Relaxed structures: Pmc21 InGaN2(010) [wurtzite (10-10)] on P-6m2 GaSe(0001)

2 cells of InGaN2(010) on 3 of GaSe(0001), with [101] along [1-100]; the film is strained by +3.5% and −2.5% in the plane and +0.0% along its normal. The learned potential PET-MAD placed the film on the substrate, for up to three pairs of terminations. DFT then relaxed up to 6 Å on each side of the interface, with the rest of the substrate held and the rest of the film rigid, and the same atoms of each slab alone.

The interface (40 Ga, 16 In, 32 N and 24 Se atoms), relaxed in r2SCAN+rVV10:
112
Lattice="0 6.5122 0 -5.6397 -3.2561 0 0 0 67.2" pbc="T T F"
Se -3.761 0.003 7.167
Se -0.001 0.003 7.167
Se -1.881 3.259 7.167
Ga -1.882 -1.083 8.328
Ga -3.762 2.173 8.328
Ga -0.002 2.173 8.328
Ga -5.639 -1.085 10.769
Ga -3.759 2.171 10.769
Ga -1.879 5.427 10.769
Se -3.76 0 11.93
Se 0 0 11.93
Se -1.88 3.256 11.93
Se -3.76 -2.171 15.197
Se -1.88 1.085 15.197
Se 0 4.341 15.197
Ga -3.76 0 16.355
Ga 0 0 16.355
Ga -1.88 3.256 16.355
Ga -3.76 0 18.787
Ga 0 0 18.787
Ga -1.88 3.256 18.787
Se -3.76 -2.171 19.945
Se -1.88 1.085 19.945
Se 0 4.341 19.945
Se -3.76 0 23.212
Se 0 0 23.212
Se -1.88 3.256 23.212
Ga -1.88 -1.085 24.369
Ga -3.76 2.171 24.369
Ga 0 2.171 24.369
Ga -1.88 -1.085 26.8
Ga -3.76 2.171 26.8
Ga 0 2.171 26.8
Se -3.76 0 27.958
Se 0 0 27.958
Se -1.88 3.256 27.958
Se -3.76 -2.171 31.225
Se -1.88 1.085 31.225
Se 0 4.341 31.225
Ga -3.763 0.004 32.368
Ga -0.004 0.002 32.378
Ga -1.874 3.25 32.398
Ga -5.638 -3.219 34.81
Ga -3.737 -0.027 34.792
Ga -1.918 3.253 34.848
Se -3.771 -2.163 35.99
Se -5.629 1.102 35.952
Se -1.893 1.068 36.001
N -5.271 -1.406 38.751
N -2.448 3.478 38.758
In -4.249 0.379 38.932
In -1.419 5.258 38.935
Ga -1.325 2.169 39.599
Ga -4.145 3.801 39.604
N -2.317 0.459 39.783
N -5.133 2.091 39.792
N -3.721 -1.976 41.438
N -0.9 2.907 41.437
Ga -2.742 -0.28 41.594
Ga -5.561 1.349 41.596
In -5.553 -1.894 42.516
N -1.014 -0.541 42.475
N -3.831 1.087 42.476
In -2.732 2.991 42.515
In -4.152 0.535 44.542
In -1.332 5.419 44.542
N -5.25 -1.367 44.599
N -2.43 3.517 44.599
Ga -1.327 2.171 45.526
Ga -4.146 3.799 45.526
N -2.314 0.459 45.631
N -5.134 2.087 45.631
N -3.724 -1.982 47.286
N -0.904 2.902 47.286
Ga -2.736 -0.271 47.392
Ga -5.556 1.357 47.392
N -1.02 -0.552 48.32
N -3.84 1.076 48.32
In -5.56 -1.907 48.376
In -2.741 2.977 48.376
N -5.25 -1.367 50.447
In -4.152 0.535 50.39
N -2.43 3.517 50.447
In -1.332 5.419 50.39
Ga -1.327 2.171 51.374
Ga -4.146 3.799 51.374
N -2.314 0.459 51.479
N -5.134 2.087 51.479
N -3.724 -1.982 53.134
N -0.904 2.902 53.134
Ga -2.736 -0.271 53.24
Ga -5.556 1.357 53.24
In -5.56 -1.907 54.224
N -1.02 -0.552 54.167
N -3.84 1.076 54.167
In -2.741 2.977 54.224
N -5.239 -1.354 56.286
In -4.139 0.553 56.252
N -2.419 3.53 56.286
In -1.319 5.437 56.252
Ga -1.329 2.161 57.151
Ga -4.149 3.789 57.151
N -2.309 0.467 57.337
N -5.129 2.095 57.337
N -3.726 -1.995 58.974
N -0.906 2.889 58.974
Ga -2.744 -0.288 59.185
Ga -5.564 1.34 59.185
In -0.035 1.14 59.767
In -2.855 2.768 59.767
N -3.871 1.017 60.028
N -1.051 5.901 60.028

The strained slab of Pmc21 InGaN2(010) [wurtzite (10-10)] alone (16 Ga, 16 In and 32 N atoms), relaxed in r2SCAN+rVV10:
64
Lattice="0 6.5122 0 -5.6397 -3.2561 0 0 0 34.56" pbc="T T F"
N -5.281 -1.416 6.65
N -2.461 3.468 6.65
In -4.261 0.349 6.862
In -1.442 5.233 6.862
Ga -1.335 2.162 7.481
Ga -4.155 3.79 7.481
N -2.321 0.454 7.685
N -5.141 2.082 7.685
N -3.726 -1.978 9.333
N -0.906 2.906 9.333
Ga -2.747 -0.283 9.498
Ga -5.567 1.345 9.498
In -5.556 -1.893 10.409
N -1.016 -0.541 10.374
N -3.836 1.087 10.374
In -2.737 2.991 10.409
In -4.156 0.535 12.439
In -1.337 5.42 12.439
N -5.255 -1.367 12.496
N -2.435 3.518 12.496
Ga -1.331 2.171 13.423
Ga -4.151 3.799 13.423
N -2.319 0.46 13.528
N -5.139 2.088 13.528
N -3.728 -1.981 15.183
N -0.908 2.903 15.183
Ga -2.741 -0.27 15.289
Ga -5.561 1.358 15.289
N -1.025 -0.552 16.217
N -3.845 1.076 16.217
In -5.565 -1.906 16.273
In -2.745 2.978 16.273
N -5.255 -1.367 18.343
In -4.156 0.535 18.287
N -2.435 3.518 18.343
In -1.337 5.42 18.287
Ga -1.331 2.171 19.271
Ga -4.151 3.799 19.271
N -2.319 0.46 19.376
N -5.139 2.088 19.376
N -3.728 -1.981 21.031
N -0.908 2.903 21.031
Ga -2.741 -0.27 21.137
Ga -5.561 1.358 21.137
In -5.565 -1.906 22.12
N -1.025 -0.552 22.064
N -3.845 1.076 22.064
In -2.745 2.978 22.12
In -4.144 0.553 24.149
In -1.324 5.438 24.149
N -5.244 -1.353 24.183
N -2.424 3.531 24.183
Ga -1.334 2.161 25.048
Ga -4.154 3.789 25.048
N -2.314 0.467 25.234
N -5.133 2.095 25.234
N -3.731 -1.994 26.871
N -0.911 2.89 26.871
Ga -2.748 -0.287 27.082
Ga -5.568 1.341 27.082
In -0.04 1.141 27.663
In -2.86 2.769 27.663
N -3.876 1.017 27.925
N -1.056 5.901 27.925

The interface (40 Ga, 16 In, 32 N and 24 Se atoms), relaxed in r2SCAN+rVV10:
112
Lattice="0 6.5122 0 -5.6397 -3.2561 0 0 0 67.2" pbc="T T F"
Se -3.761 -2.167 7.173
Se -1.881 1.089 7.173
Se -0.001 4.345 7.173
Ga -3.762 0.003 8.335
Ga -0.002 0.003 8.335
Ga -1.882 3.259 8.335
Ga -3.759 0 10.776
Ga -5.639 3.256 10.776
Ga -1.879 3.256 10.776
Se -3.76 -2.171 11.937
Se -1.88 1.085 11.937
Se 0 4.341 11.937
Se -3.76 0 15.204
Se 0 0 15.204
Se -1.88 3.256 15.204
Ga -1.88 -1.085 16.361
Ga -3.76 2.171 16.361
Ga 0 2.171 16.361
Ga -1.88 -1.085 18.792
Ga -3.76 2.171 18.792
Ga 0 2.171 18.792
Se -3.76 0 19.95
Se 0 0 19.95
Se -1.88 3.256 19.95
Se -3.76 -2.171 23.217
Se -1.88 1.085 23.217
Se 0 4.341 23.217
Ga -3.76 0 24.375
Ga 0 0 24.375
Ga -1.88 3.256 24.375
Ga -3.76 0 26.807
Ga 0 0 26.807
Ga -1.88 3.256 26.807
Se -3.76 -2.171 27.965
Se -1.88 1.085 27.965
Se 0 4.341 27.965
Se -3.76 0 31.232
Se 0 0 31.232
Se -1.88 3.256 31.232
Ga -1.884 -1.083 32.382
Ga -3.753 2.165 32.406
Ga -0.002 2.173 32.377
Ga -5.619 -1.117 34.803
Ga -1.868 -1.051 34.809
Ga -3.799 2.174 34.855
Se -3.768 -0.018 36.001
Se -0.012 0.003 36.004
Se -1.866 3.275 35.953
N -1.395 0.888 38.749
N -4.214 2.517 38.754
In -0.37 2.671 38.932
In -3.185 4.297 38.931
Ga -3.09 1.208 39.597
Ga -0.27 6.094 39.603
N -4.079 -0.503 39.785
N -1.258 4.384 39.786
N -5.484 -2.938 41.436
N -2.663 1.945 41.435
Ga -4.505 -1.243 41.592
Ga -1.685 3.642 41.593
N -2.776 -1.504 42.473
N -5.596 0.125 42.473
In -1.677 0.399 42.514
In -4.496 2.027 42.513
In -0.275 2.828 44.539
In -3.095 4.456 44.539
N -1.374 0.926 44.596
N -4.194 2.554 44.596
Ga -3.09 1.208 45.523
Ga -0.27 6.092 45.523
N -4.077 -0.504 45.628
N -1.257 4.381 45.628
N -5.487 -2.945 47.283
N -2.667 1.939 47.283
Ga -4.5 -1.234 47.389
Ga -1.68 3.65 47.389
N -2.783 -1.515 48.317
N -5.603 0.113 48.317
In -1.684 0.386 48.373
In -4.504 2.015 48.373
N -1.374 0.926 50.444
N -4.194 2.554 50.444
In -0.275 2.828 50.387
In -3.095 4.456 50.387
Ga -3.09 1.208 51.371
Ga -0.27 6.092 51.371
N -4.077 -0.504 51.476
N -1.257 4.381 51.476
N -5.487 -2.945 53.131
N -2.667 1.939 53.131
Ga -4.5 -1.234 53.237
Ga -1.68 3.65 53.237
N -2.783 -1.515 54.164
N -5.603 0.113 54.164
In -1.684 0.386 54.221
In -4.504 2.015 54.221
In -0.262 2.846 56.249
In -3.082 4.474 56.249
N -1.362 0.939 56.283
N -4.182 2.567 56.283
Ga -3.092 1.198 57.148
Ga -0.273 6.082 57.148
N -4.072 -0.496 57.334
N -1.252 4.388 57.334
N -5.489 -2.958 58.971
N -2.67 1.926 58.971
Ga -4.507 -1.251 59.182
Ga -1.687 3.633 59.182
In -1.798 0.177 59.764
In -4.618 1.805 59.764
N -2.815 -1.574 60.025
N -5.634 0.054 60.025

The interface (40 Ga, 16 In, 32 N and 24 Se atoms), relaxed in r2SCAN+rVV10:
112
Lattice="0 6.5122 0 -5.6397 -3.2561 0 0 0 67.2" pbc="T T F"
Se -3.761 -2.167 7.014
Se -1.881 1.089 7.014
Se -0.001 4.345 7.014
Ga -3.762 0.003 8.176
Ga -0.002 0.003 8.176
Ga -1.882 3.259 8.176
Ga -3.759 0 10.616
Ga -5.639 3.256 10.616
Ga -1.879 3.256 10.616
Se -3.76 -2.171 11.777
Se -1.88 1.085 11.777
Se 0 4.341 11.777
Se -3.76 0 15.044
Se 0 0 15.044
Se -1.88 3.256 15.044
Ga -1.88 -1.085 16.201
Ga -3.76 2.171 16.201
Ga 0 2.171 16.201
Ga -1.88 -1.085 18.633
Ga -3.76 2.171 18.633
Ga 0 2.171 18.633
Se -3.76 0 19.79
Se 0 0 19.79
Se -1.88 3.256 19.79
Se -3.76 -2.171 23.057
Se -1.88 1.085 23.057
Se 0 4.341 23.057
Ga -3.76 0 24.215
Ga 0 0 24.215
Ga -1.88 3.256 24.215
Ga -3.76 0 26.647
Ga 0 0 26.647
Ga -1.88 3.256 26.647
Se -3.76 -2.171 27.805
Se -1.88 1.085 27.805
Se 0 4.341 27.805
Se -3.76 0 31.072
Se 0 0 31.072
Se -1.88 3.256 31.072
Ga -1.885 -1.085 32.222
Ga -3.753 2.166 32.24
Ga -0.001 2.174 32.222
Ga -1.876 -1.07 34.649
Ga -5.63 -1.097 34.651
Ga -3.776 2.171 34.684
Se -3.764 -0.012 35.836
Se -0.007 0 35.808
Se -1.871 3.271 35.812
N -1.355 0.938 38.592
N -4.169 2.564 38.599
Ga -0.472 2.476 38.949
Ga -3.28 4.098 38.95
N -4.282 -0.881 39.54
In -3.199 0.992 39.533
N -1.456 4.014 39.548
In -0.374 5.889 39.541
In -4.628 -1.479 41.676
N -2.896 1.518 41.684
In -1.809 3.403 41.678
N -0.075 6.405 41.687
Ga -1.782 0.193 42.597
Ga -4.601 1.821 42.597
N -2.772 -1.522 42.715
N -5.592 0.106 42.715
N -1.363 0.916 44.369
N -4.183 2.544 44.369
Ga -0.376 2.627 44.475
Ga -3.196 4.255 44.475
N -4.3 -0.911 45.403
N -1.48 3.973 45.403
In -3.2 0.991 45.459
In -0.38 5.875 45.459
In -4.611 -1.452 47.473
N -2.89 1.531 47.529
In -1.791 3.433 47.473
N -0.07 6.415 47.529
Ga -1.786 0.184 48.457
Ga -4.606 1.812 48.457
N -2.774 -1.527 48.562
N -5.594 0.101 48.562
N -1.363 0.916 50.217
N -4.183 2.544 50.217
Ga -0.376 2.627 50.322
Ga -3.196 4.255 50.322
N -4.3 -0.911 51.25
In -3.2 0.991 51.306
N -1.48 3.973 51.25
In -0.38 5.875 51.306
In -4.611 -1.452 53.321
In -1.791 3.433 53.321
N -2.89 1.531 53.377
N -0.07 6.415 53.377
Ga -1.786 0.184 54.304
Ga -4.606 1.812 54.304
N -2.774 -1.527 54.409
N -5.594 0.101 54.409
N -1.36 0.921 56.067
N -4.18 2.549 56.067
Ga -0.37 2.637 56.182
Ga -3.189 4.265 56.182
N -4.306 -0.924 57.1
In -3.215 0.964 57.104
N -1.486 3.96 57.1
In -0.396 5.848 57.104
In -4.595 -1.427 59.25
N -2.86 1.576 59.247
In -1.775 3.457 59.25
N -0.041 6.46 59.247
Ga -1.868 0.036 59.826
Ga -4.688 1.664 59.826
N -2.753 -1.494 60.182
N -5.572 0.135 60.182

The strained slab of Pmc21 InGaN2(010) [wurtzite (10-10)] alone (16 Ga, 16 In and 32 N atoms), relaxed in r2SCAN+rVV10:
64
Lattice="0 6.5122 0 -5.6397 -3.2561 0 0 0 35.84" pbc="T T F"
N -1.354 0.933 7.12
N -4.174 2.562 7.12
Ga -0.473 2.459 7.497
Ga -3.293 4.087 7.497
N -4.28 -0.878 8.072
In -3.198 0.996 8.056
N -1.46 4.006 8.072
In -0.378 5.88 8.056
In -4.631 -1.485 10.208
N -2.899 1.515 10.213
In -1.811 3.4 10.208
N -0.079 6.4 10.213
Ga -1.785 0.189 11.125
Ga -4.604 1.817 11.125
N -2.775 -1.527 11.245
N -5.595 0.101 11.245
N -1.368 0.91 12.899
N -4.188 2.538 12.899
Ga -0.381 2.621 13.005
Ga -3.201 4.249 13.005
N -4.305 -0.917 13.932
N -1.485 3.967 13.932
In -3.205 0.985 13.989
In -0.385 5.869 13.989
In -4.616 -1.458 16.003
In -1.796 3.427 16.003
N -2.895 1.524 16.059
N -0.075 6.409 16.059
Ga -1.791 0.178 16.986
Ga -4.611 1.806 16.986
N -2.779 -1.533 17.092
N -5.598 0.095 17.092
N -1.368 0.91 18.746
N -4.188 2.538 18.746
Ga -0.381 2.621 18.852
Ga -3.201 4.249 18.852
N -4.305 -0.917 19.78
In -3.205 0.985 19.836
N -1.485 3.967 19.78
In -0.385 5.869 19.836
In -4.616 -1.458 21.85
N -2.895 1.524 21.907
In -1.796 3.427 21.85
N -0.075 6.409 21.907
Ga -1.791 0.178 22.834
Ga -4.611 1.806 22.834
N -2.779 -1.533 22.939
N -5.598 0.095 22.939
N -1.365 0.915 24.596
N -4.185 2.543 24.596
Ga -0.374 2.631 24.712
Ga -3.194 4.259 24.712
N -4.311 -0.93 25.63
In -3.22 0.958 25.634
N -1.491 3.954 25.63
In -0.4 5.842 25.634
In -4.599 -1.433 27.78
N -2.865 1.57 27.777
In -1.78 3.451 27.78
N -0.045 6.454 27.777
Ga -1.873 0.03 28.356
Ga -4.692 1.658 28.356
N -2.758 -1.5 28.712
N -5.577 0.128 28.712
